Relaxed crystal structures

Sc2MgH6 (P-3m1), relaxed in r2SCAN:
{"group": "P-3m1", "cell": {"a": 3.366, "c": 8.202}, "sites": [["Mg", "1a", 0, 0, 0], ["Sc", "2d", "1/3", "2/3", 0.3363], ["H", "2c", 0, 0, 0.2504], ["H", "2d", "1/3", "2/3", 0.0872], ["H", "2d", "1/3", "2/3", 0.59]]}

Sc3MgH6 (P-3m1), relaxed in r2SCAN:
{"group": "P-3m1", "cell": {"a": 3.35, "c": 21.543}, "sites": [["Mg", "2d", "1/3", "2/3", 0.0572], ["Sc", "2d", "1/3", "2/3", 0.8184], ["Sc", "2c", 0, 0, 0.3085], ["Sc", "2d", "1/3", "2/3", 0.4358], ["H", "2d", "1/3", "2/3", 0.1499], ["H", "2c", 0, 0, 0.212], ["H", "2d", "1/3", "2/3", 0.7244], ["H", "2d", "1/3", "2/3", 0.3403], ["H", "2c", 0, 0, 0.4039], ["H", "2d", "1/3", "2/3", 0.5316]]}

Lu3MgH6 (P-3m1), relaxed in r2SCAN:
{"group": "P-3m1", "cell": {"a": 3.508, "c": 22.15}, "sites": [["Mg", "2d", "1/3", "2/3", 0.0536], ["Lu", "2d", "1/3", "2/3", 0.8247], ["Lu", "2c", 0, 0, 0.3049], ["Lu", "2d", "1/3", "2/3", 0.4345], ["H", "2d", "1/3", "2/3", 0.145], ["H", "2c", 0, 0, 0.2067], ["H", "2d", "1/3", "2/3", 0.729], ["H", "2d", "1/3", "2/3", 0.3371], ["H", "2c", 0, 0, 0.4021], ["H", "2d", "1/3", "2/3", 0.5321]]}

Sc6Mg2H11 (P3m1), relaxed in r2SCAN:
{"group": "P3m1", "cell": {"a": 3.354, "c": 21.501}, "sites": [["Mg", "1b", "1/3", "2/3", 0.0576], ["Mg", "1c", "2/3", "1/3", 0.9403], ["Sc", "1c", "2/3", "1/3", 0.1831], ["Sc", "1a", 0, 0, 0.3101], ["Sc", "1b", "1/3", "2/3", 0.4376], ["Sc", "1c", "2/3", "1/3", 0.5659], ["Sc", "1a", 0, 0, 0.6951], ["Sc", "1b", "1/3", "2/3", 0.8191], ["H", "1b", "1/3", "2/3", 0.1527], ["H", "1a", 0, 0, 0.2137], ["H", "1c", "2/3", "1/3", 0.2771], ["H", "1b", "1/3", "2/3", 0.3421], ["H", "1a", 0, 0, 0.4056], ["H", "1c", "2/3", "1/3", 0.4701], ["H", "1b", "1/3", "2/3", 0.534], ["H", "1a", 0, 0, 0.5987], ["H", "1c", "2/3", "1/3", 0.6616], ["H", "1b", "1/3", "2/3", 0.7254], ["H", "1a", 0, 0, 0.7913]]}

Sc6Mg2H11 (P3m1), no spin, relaxed in r2SCAN:
{"group": "P3m1", "cell": {"a": 3.349, "c": 21.566}, "sites": [["Mg", "1b", "1/3", "2/3", 0.0576], ["Mg", "1a", 0, 0, 0.9397], ["Sc", "1c", "2/3", "1/3", 0.1837], ["Sc", "1a", 0, 0, 0.3102], ["Sc", "1b", "1/3", "2/3", 0.4376], ["Sc", "1c", "2/3", "1/3", 0.5654], ["Sc", "1a", 0, 0, 0.6944], ["Sc", "1b", "1/3", "2/3", 0.818], ["H", "1b", "1/3", "2/3", 0.1531], ["H", "1a", 0, 0, 0.2142], ["H", "1c", "2/3", "1/3", 0.2774], ["H", "1b", "1/3", "2/3", 0.3423], ["H", "1a", 0, 0, 0.4055], ["H", "1c", "2/3", "1/3", 0.4699], ["H", "1b", "1/3", "2/3", 0.5337], ["H", "1a", 0, 0, 0.5984], ["H", "1c", "2/3", "1/3", 0.6608], ["H", "1b", "1/3", "2/3", 0.7246], ["H", "1a", 0, 0, 0.7905]]}

Sc6Mg2H11 (R3m), no spin, relaxed in r2SCAN:
{"group": "R3m", "cell": {"a": 3.35, "c": 64.834}, "sites": [["Mg", "3a", 0, 0, 0.3525], ["Mg", "3a", 0, 0, 0.9793], ["Sc", "3a", 0, 0, 0.7274], ["Sc", "3a", 0, 0, 0.1032], ["Sc", "3a", 0, 0, 0.4787], ["Sc", "3a", 0, 0, 0.8546], ["Sc", "3a", 0, 0, 0.2307], ["Sc", "3a", 0, 0, 0.6052], ["H", "3a", 0, 0, 0.3847], ["H", "3a", 0, 0, 0.0713], ["H", "3a", 0, 0, 0.7587], ["H", "3a", 0, 0, 0.447], ["H", "3a", 0, 0, 0.1348], ["H", "3a", 0, 0, 0.8228], ["H", "3a", 0, 0, 0.5107], ["H", "3a", 0, 0, 0.1988], ["H", "3a", 0, 0, 0.8863], ["H", "3a", 0, 0, 0.5742], ["H", "3a", 0, 0, 0.2626]]}
